Relaxed structures: Fm-3m AcH2(110) on Fm-3m ZrC(100)

4 cells of AcH2(110) on 9 of ZrC(100), with [1-11] along [011]; the film is strained by +3.6% and −2.4% in the plane and −0.4% along its normal. The learned potential PET-MAD placed the film on the substrate, for up to three pairs of terminations. DFT then relaxed up to 6 Å on each side of the interface, with the rest of the substrate held and the rest of the film rigid, and the same atoms of each slab alone.

The interface (24 Ac, 45 C, 48 H and 45 Zr atoms), relaxed in r2SCAN+rVV10:
162
Lattice="-9.9815 0 0 -3.3272 -9.9815 0 0 0 35.84" pbc="T T F"
C -11.647 -8.321 6.692
C -8.319 -8.321 6.692
C -4.992 -8.321 6.692
C -8.319 -4.994 6.692
C -4.992 -4.994 6.692
C -1.665 -4.994 6.692
C -8.319 -1.667 6.692
C -4.992 -1.667 6.692
C -1.665 -1.667 6.692
Zr -9.984 -6.655 6.768
Zr -6.657 -6.655 6.768
Zr -3.33 -6.655 6.768
Zr -9.984 -3.328 6.768
Zr -6.657 -3.328 6.768
Zr -3.33 -3.328 6.768
Zr -6.657 -0.001 6.768
Zr -3.33 -0.001 6.768
Zr -0.003 -0.001 6.768
C -9.985 -6.656 9.023
C -6.657 -6.656 9.023
C -3.33 -6.656 9.023
C -9.985 -3.329 9.023
C -6.657 -3.329 9.023
C -3.33 -3.329 9.023
C -6.657 -0.002 9.023
C -3.33 -0.002 9.023
C -0.003 -0.002 9.023
Zr -11.647 -8.317 9.061
Zr -8.319 -8.317 9.061
Zr -4.992 -8.317 9.061
Zr -8.319 -4.99 9.061
Zr -4.992 -4.99 9.061
Zr -1.665 -4.99 9.061
Zr -8.319 -1.663 9.061
Zr -4.992 -1.663 9.061
Zr -1.665 -1.663 9.061
C -11.645 -8.318 11.381
C -8.318 -8.318 11.381
C -4.991 -8.318 11.381
Zr -9.982 -6.654 11.381
Zr -6.654 -6.654 11.381
Zr -3.327 -6.654 11.381
C -8.318 -4.991 11.381
C -4.991 -4.991 11.381
C -1.664 -4.991 11.381
Zr -9.982 -3.327 11.381
Zr -6.654 -3.327 11.381
Zr -3.327 -3.327 11.381
C -8.318 -1.664 11.381
C -4.991 -1.664 11.381
C -1.664 -1.664 11.381
Zr -6.654 0 11.381
Zr -3.327 0 11.381
Zr 0 0 11.381
Zr -11.643 -8.319 13.713
Zr -8.318 -8.316 13.693
Zr -4.993 -8.323 13.713
Zr -8.315 -4.987 13.713
Zr -4.99 -4.992 13.694
Zr -1.666 -4.99 13.712
Zr -8.321 -1.66 13.707
Zr -4.99 -1.664 13.711
Zr -1.66 -1.667 13.708
C -9.978 -9.97 13.754
C -6.653 -9.981 13.771
C -9.984 -6.661 13.772
C -6.654 -6.654 13.757
C -3.324 -6.648 13.771
C -9.975 -3.315 13.763
C -6.655 -3.328 13.771
C -3.33 -3.339 13.755
C -0.005 -0.012 13.765
Zr -3.358 -9.972 15.986
Zr -6.654 -6.653 15.955
Zr -3.311 -6.675 15.987
Zr -9.996 -6.634 15.993
C -8.321 -4.997 16.049
Zr -9.949 -3.337 15.977
Zr -6.656 -3.312 16.006
Zr -3.351 -3.327 15.962
C -4.991 -1.664 16.02
Zr -6.63 0.001 15.956
Zr -3.325 -0.017 16.004
C -11.665 -8.344 16.106
C -4.987 -8.312 16.053
C -11.624 -4.965 16.11
C -8.305 -8.309 16.222
C -5.002 -5.001 16.221
C -1.69 -1.699 16.179
C -8.29 -1.63 16.181
Ac -1.65 -2.845 18.94
Ac -8.268 -0.516 18.942
Ac -8.278 -7.977 18.966
Ac -4.97 -5.364 18.964
H -0.755 -0.473 19.048
H -4.104 -3.034 19.064
H -9.162 -2.876 19.066
H -5.814 -0.32 19.09
H -10.726 -8.081 19.23
H -7.405 -5.622 19.239
H -2.52 -5.251 19.24
H -5.844 -7.713 19.26
H -7.47 -9.223 21.032
Ac -4.936 -9.161 21.005
H -12.403 -9.134 21.001
Ac -11.612 -6.669 21.019
H -4.148 -6.705 21.035
H -9.092 -6.636 21.036
H -10.819 -4.206 21
Ac -8.304 -4.178 21.005
H -5.769 -4.12 21.028
H -7.483 -1.741 20.993
Ac -4.956 -1.68 20.999
H -2.428 -1.619 20.99
H -10.81 -7.966 23.095
Ac -8.285 -7.924 23.11
H -5.756 -7.879 23.079
H -7.485 -5.465 23.079
Ac -4.956 -5.419 23.109
H -2.43 -5.376 23.095
H -4.157 -2.957 23.08
H -9.084 -2.894 23.092
Ac -1.629 -2.924 23.081
H -0.828 -0.468 23.093
Ac -8.284 -0.436 23.081
H -5.755 -0.406 23.078
Ac -4.956 -9.167 25.132
Ac -11.61 -6.672 25.132
Ac -8.283 -4.176 25.132
Ac -4.956 -1.681 25.132
H -7.48 -9.197 25.168
H -12.419 -9.136 25.166
H -4.153 -6.702 25.168
H -9.092 -6.64 25.166
H -10.807 -4.206 25.168
H -5.765 -4.145 25.166
H -7.48 -1.711 25.168
H -2.438 -1.65 25.166
H -10.81 -7.933 27.227
Ac -8.282 -7.916 27.223
H -5.761 -7.899 27.23
H -7.483 -5.438 27.227
Ac -4.955 -5.421 27.223
H -2.434 -5.404 27.23
H -9.088 -2.908 27.23
H -4.155 -2.942 27.227
Ac -1.628 -2.925 27.223
Ac -8.282 -0.43 27.223
H -5.761 -0.413 27.23
H -0.828 -0.447 27.227
Ac -4.953 -9.164 29.146
Ac -11.608 -6.669 29.146
Ac -8.28 -4.173 29.146
Ac -4.953 -1.678 29.146
H -7.419 -9.297 29.188
H -12.47 -9.027 29.192
H -4.092 -6.802 29.188
H -9.142 -6.532 29.192
H -10.746 -4.306 29.188
H -5.815 -4.037 29.192
H -7.419 -1.811 29.188
H -2.488 -1.541 29.192

The strained slab of Fm-3m AcH2(110) alone (24 Ac and 48 H atoms), relaxed in r2SCAN+rVV10:
72
Lattice="-9.9815 0 0 -3.3272 -9.9815 0 0 0 24" pbc="T T F"
H -10.758 -8.054 6.905
H -5.796 -7.79 6.904
H -7.431 -5.559 6.906
H -2.47 -5.294 6.905
H -4.104 -3.063 6.905
H -9.124 -2.799 6.906
H -0.775 -0.569 6.905
H -5.797 -0.303 6.907
Ac -8.277 -7.923 6.995
Ac -4.95 -5.427 6.994
Ac -1.623 -2.932 6.995
Ac -8.277 -0.437 6.995
H -12.407 -9.153 8.888
H -7.477 -9.191 8.887
Ac -4.951 -9.172 8.874
Ac -11.605 -6.676 8.874
H -9.079 -6.657 8.887
H -4.15 -6.695 8.887
H -10.805 -4.199 8.887
Ac -8.278 -4.181 8.874
H -5.752 -4.162 8.888
H -7.477 -1.705 8.887
Ac -4.951 -1.686 8.874
H -2.425 -1.667 8.888
H -10.812 -7.955 10.959
Ac -8.279 -7.927 10.973
H -5.747 -7.898 10.96
H -7.484 -5.46 10.959
Ac -4.952 -5.432 10.974
H -2.42 -5.403 10.96
H -4.158 -2.965 10.959
H -9.075 -2.907 10.961
Ac -1.625 -2.937 10.974
H -0.831 -0.47 10.959
Ac -8.28 -0.441 10.973
H -5.747 -0.411 10.961
H -7.476 -9.208 13.029
Ac -4.952 -9.178 12.993
H -12.416 -9.147 13.027
Ac -11.607 -6.683 12.993
H -9.089 -6.651 13.027
H -4.149 -6.713 13.029
H -10.804 -4.217 13.029
Ac -8.28 -4.187 12.993
H -5.761 -4.156 13.027
H -7.476 -1.722 13.029
Ac -4.952 -1.692 12.993
H -2.434 -1.661 13.027
H -10.806 -7.944 15.089
Ac -8.279 -7.927 15.084
H -5.757 -7.91 15.091
H -7.479 -5.449 15.089
Ac -4.952 -5.432 15.084
H -2.43 -5.415 15.091
H -4.152 -2.953 15.089
H -9.085 -2.919 15.091
Ac -1.624 -2.937 15.084
H -0.825 -0.458 15.089
Ac -8.279 -0.441 15.084
H -5.757 -0.424 15.091
H -7.416 -9.308 17.049
Ac -4.95 -9.175 17.007
H -4.088 -6.813 17.049
Ac -11.604 -6.68 17.007
H -10.743 -4.317 17.049
Ac -8.277 -4.184 17.007
H -7.416 -1.822 17.049
Ac -4.95 -1.689 17.007
H -12.466 -9.038 17.053
H -9.139 -6.543 17.053
H -5.811 -4.048 17.053
H -2.484 -1.552 17.053
